Relaxed point defects in LaAsO3 (P21/m)

Each is one defect in a periodic cell, named by the atoms that it adds and removes. Nearby atoms may have rearranged, and its site needn't be the most stable one. Unless it was free, the lattice is the bulk crystal's, which may come from another functional.

As in place of one O atom (As13La12O35, charge -2, atomic moments summing to 0.6 μB), loosely relaxed in r2SCAN:
60
Lattice="6.116 -5.3209 -6.0034 6.116 5.3209 -6.0034 7.2146 -5.3209 5.9991" pbc="T T T"
O 10.314 -0.013 -9.955
O 12.481 -2.686 -8.088
O 12.279 -0.009 -8.11
La 10.288 -1.291 -7.791
As 12.661 -3.993 -6.901
As 17.195 -3.981 -6.876
As 8.167 1.328 -6.889
As 8.238 -3.996 -6.768
O 14.441 -3.989 -6.791
O 9.939 1.316 -6.729
O 9.999 -4 -6.65
O 6.66 -1.276 -5.292
O 11.137 -1.257 -5.289
O 6.664 3.967 -5.289
As 12.914 -1.304 -5.157
As 8.425 -1.31 -5.133
La 15.265 -3.992 -4.275
La 10.804 1.328 -4.254
La 6.304 -3.998 -4.177
La 6.314 1.325 -4.244
La 10.817 -3.988 -4.15
O 13.075 -5.336 -4.022
O 4.2 -2.651 -3.961
O 13.084 -2.655 -4.015
O 8.613 0.022 -3.976
O 8.601 2.635 -3.977
O 8.62 -5.38 -3.945
O 8.601 -2.606 -3.945
O 4.132 -0.072 -3.899
O 4.13 2.729 -3.906
O 10.837 -8.015 -2.108
O 11.023 -5.291 -2.121
O 15.243 -5.309 -2.076
O 6.15 -2.672 -2.106
O 11.011 -2.676 -2.127
O 15.255 -2.674 -2.076
O 6.371 0.016 -2.082
O 10.843 0.043 -2.099
O 15.269 -7.992 -1.941
La 8.69 -6.781 -1.794
La 13.085 -6.625 -1.806
La 4.173 -1.378 -1.789
La 13.085 -1.361 -1.801
La 8.698 -1.198 -1.792
As 6.336 -4 -0.914
O 12.843 -9.296 -0.79
As 8.587 -3.991 -0.828
As 11.155 -3.983 -0.842
O 12.966 -3.968 -0.769
O 9.422 -6.872 0.735
O 5.026 -1.441 0.708
O 9.425 -1.1 0.732
As 11.179 -6.672 0.821
As 6.802 -1.371 0.844
As 11.181 -1.306 0.821
As 2.313 -1.352 0.87
La 9.22 -3.998 2.003
O 7 -5.354 2.069
O 7.01 -2.637 2.072
O 9.146 -5.319 4.063

As in place of one La atom (As13La11O36, charge +2), loosely relaxed in r2SCAN:
60
Lattice="6.116 -5.3209 -6.0034 6.116 5.3209 -6.0034 7.2146 -5.3209 5.9991" pbc="T T T"
O 10.407 0.075 -9.87
O 12.296 0.138 -8.161
O 12.466 -2.648 -8.06
La 10.275 -1.324 -7.745
As 7.844 -4.019 -7.16
As 12.66 -3.971 -6.899
As 17.407 -3.992 -6.917
As 8.281 1.339 -6.897
O 14.44 -3.984 -6.754
O 10.042 1.38 -6.757
O 9.31 -4.016 -6.316
O 11.143 -1.278 -5.375
O 6.712 -1.039 -5.329
O 6.704 3.654 -5.308
As 12.898 -1.337 -5.169
As 8.444 -1.281 -5.106
La 15.178 -3.978 -4.273
La 6.386 1.326 -4.254
La 10.835 1.334 -4.285
La 10.568 -3.996 -4.17
O 13.06 -5.312 -3.994
O 13.034 -2.66 -3.994
O 4.15 -0.076 -3.956
O 8.609 -5.437 -3.864
O 8.646 -2.537 -3.887
O 8.705 0.038 -3.918
O 8.732 2.628 -3.904
O 4.117 2.726 -3.944
O 4.305 -2.755 -3.816
As 5.814 -3.996 -3.699
O 15.167 -7.952 -2.13
O 15.322 -5.289 -2.102
O 6.281 -2.742 -2.146
O 15.294 -2.684 -2.099
O 11.079 -8.012 -2.019
O 10.792 -5.319 -2.03
O 10.793 -2.663 -2.028
O 6.342 0.019 -2.047
O 11.046 0.038 -2.024
La 8.686 -6.722 -1.816
La 13.125 -6.431 -1.814
La 13.126 -1.527 -1.822
La 8.677 -1.247 -1.842
La 4.177 -1.337 -1.728
As 6.558 -3.976 -0.877
As 10.978 -3.989 -0.874
O 8.308 -4.05 -0.791
O 12.749 -4 -0.798
O 13.386 -9.414 -0.659
O 9.568 -6.887 0.712
O 5.024 -1.336 0.657
O 9.548 -1.123 0.693
As 6.785 -1.31 0.83
As 11.318 -6.734 0.906
As 2.311 -1.375 0.923
As 11.299 -1.274 0.887
La 9.08 -3.992 1.657
O 6.988 -5.336 1.987
O 6.993 -2.632 1.981
O 9.104 -5.359 3.81

As in place of one La atom (As13La11O36, charge +3, atomic moments summing to 0.8 μB), loosely relaxed in r2SCAN:
60
Lattice="6.116 -5.3209 -6.0034 6.116 5.3209 -6.0034 7.2146 -5.3209 5.9991" pbc="T T T"
O 10.445 0.091 -9.855
O 12.361 0.109 -8.16
O 12.447 -2.662 -8.085
La 10.281 -1.314 -7.786
As 7.818 -3.987 -7.159
As 12.642 -3.994 -6.931
As 17.392 -3.981 -6.912
As 8.27 1.339 -6.899
O 14.423 -3.981 -6.76
O 10.032 1.329 -6.748
O 9.22 -3.89 -6.222
O 11.048 -1.298 -5.38
O 6.808 -1.17 -5.448
O 6.698 3.675 -5.296
As 12.825 -1.339 -5.166
As 8.448 -1.346 -4.936
La 15.175 -3.963 -4.282
La 6.374 1.386 -4.267
La 10.852 1.373 -4.287
La 10.625 -4.041 -4.155
O 13.034 -5.306 -4.025
O 12.998 -2.663 -4.01
O 4.162 -0.068 -3.961
O 4.116 2.748 -3.965
O 8.63 -5.442 -3.857
O 4.327 -2.741 -3.85
O 8.697 0.035 -3.914
O 8.726 2.618 -3.917
O 8.642 -2.584 -3.778
As 5.851 -3.996 -3.703
O 15.161 -7.949 -2.172
O 6.25 -2.779 -2.162
O 15.324 -5.297 -2.093
O 15.303 -2.683 -2.108
O 6.369 -0.004 -2.084
O 11.07 -8.005 -2.024
O 10.795 -5.323 -2.025
O 10.807 -2.661 -2.013
O 11.013 0.047 -2.019
La 13.125 -6.447 -1.875
La 8.68 -6.726 -1.817
La 13.124 -1.519 -1.822
La 4.174 -1.351 -1.752
La 8.74 -1.216 -1.714
As 6.558 -3.991 -0.87
As 10.989 -3.994 -0.868
O 8.307 -3.997 -0.766
O 12.761 -4.011 -0.789
O 13.364 -9.425 -0.698
O 5.025 -1.358 0.635
O 9.583 -6.892 0.701
O 9.568 -1.041 0.703
As 6.785 -1.316 0.811
As 11.327 -6.725 0.896
As 2.313 -1.366 0.922
As 11.32 -1.236 0.884
La 9.095 -4.009 1.649
O 6.954 -5.35 1.992
O 6.995 -2.629 1.97
O 9.129 -5.344 3.838

As in place of one La atom (As13La11O36, charge +1, atomic moments summing to 0.8 μB), loosely relaxed in r2SCAN:
60
Lattice="6.116 -5.3209 -6.0034 6.116 5.3209 -6.0034 7.2146 -5.3209 5.9991" pbc="T T T"
O 10.396 0.089 -9.821
O 12.344 0.128 -8.185
O 12.459 -2.651 -8.069
La 10.274 -1.347 -7.716
As 8.147 -3.984 -6.87
As 12.637 -3.987 -6.94
As 17.314 -3.991 -6.941
As 8.23 1.333 -6.918
O 9.994 1.34 -6.765
O 14.394 -3.992 -6.738
O 9.916 -3.992 -6.544
O 11.154 -1.185 -5.354
O 6.688 -1.114 -5.331
O 6.688 3.764 -5.332
As 12.909 -1.307 -5.174
As 8.421 -1.318 -5.105
La 15.15 -3.991 -4.276
La 6.378 1.332 -4.296
La 10.787 1.327 -4.257
La 10.697 -3.993 -4.14
O 13.016 -5.338 -4.015
O 13.003 -2.648 -4.015
O 4.135 -0.089 -3.957
O 8.647 0.029 -3.957
O 4.137 2.751 -3.965
O 8.686 -5.415 -3.905
O 8.694 -2.566 -3.897
O 8.649 2.63 -3.944
O 4.292 -2.749 -3.8
As 5.8 -3.989 -3.7
O 6.262 -2.775 -2.178
O 10.842 -7.992 -2.069
O 15.262 -5.308 -2.1
O 15.258 -2.674 -2.106
O 6.343 -0.004 -2.063
O 10.831 0.017 -2.076
O 15.297 -7.995 -2.037
O 10.827 -5.319 -1.995
O 10.824 -2.664 -1.99
La 8.724 -6.709 -1.831
La 13.12 -6.622 -1.812
La 13.121 -1.356 -1.813
La 8.723 -1.264 -1.834
La 4.162 -1.311 -1.704
O 12.95 -9.324 -1.181
As 6.564 -3.988 -0.875
O 8.306 -4.024 -0.768
As 10.998 -3.992 -0.829
O 12.756 -3.995 -0.717
O 5.041 -1.46 0.658
O 9.534 -1.088 0.738
O 9.538 -6.901 0.75
As 6.798 -1.358 0.832
As 11.29 -6.761 0.91
As 2.306 -1.353 0.898
As 11.286 -1.22 0.898
La 9.118 -3.996 1.805
O 7.04 -5.346 2.021
O 7.036 -2.64 2.024
O 9.181 -5.31 3.985
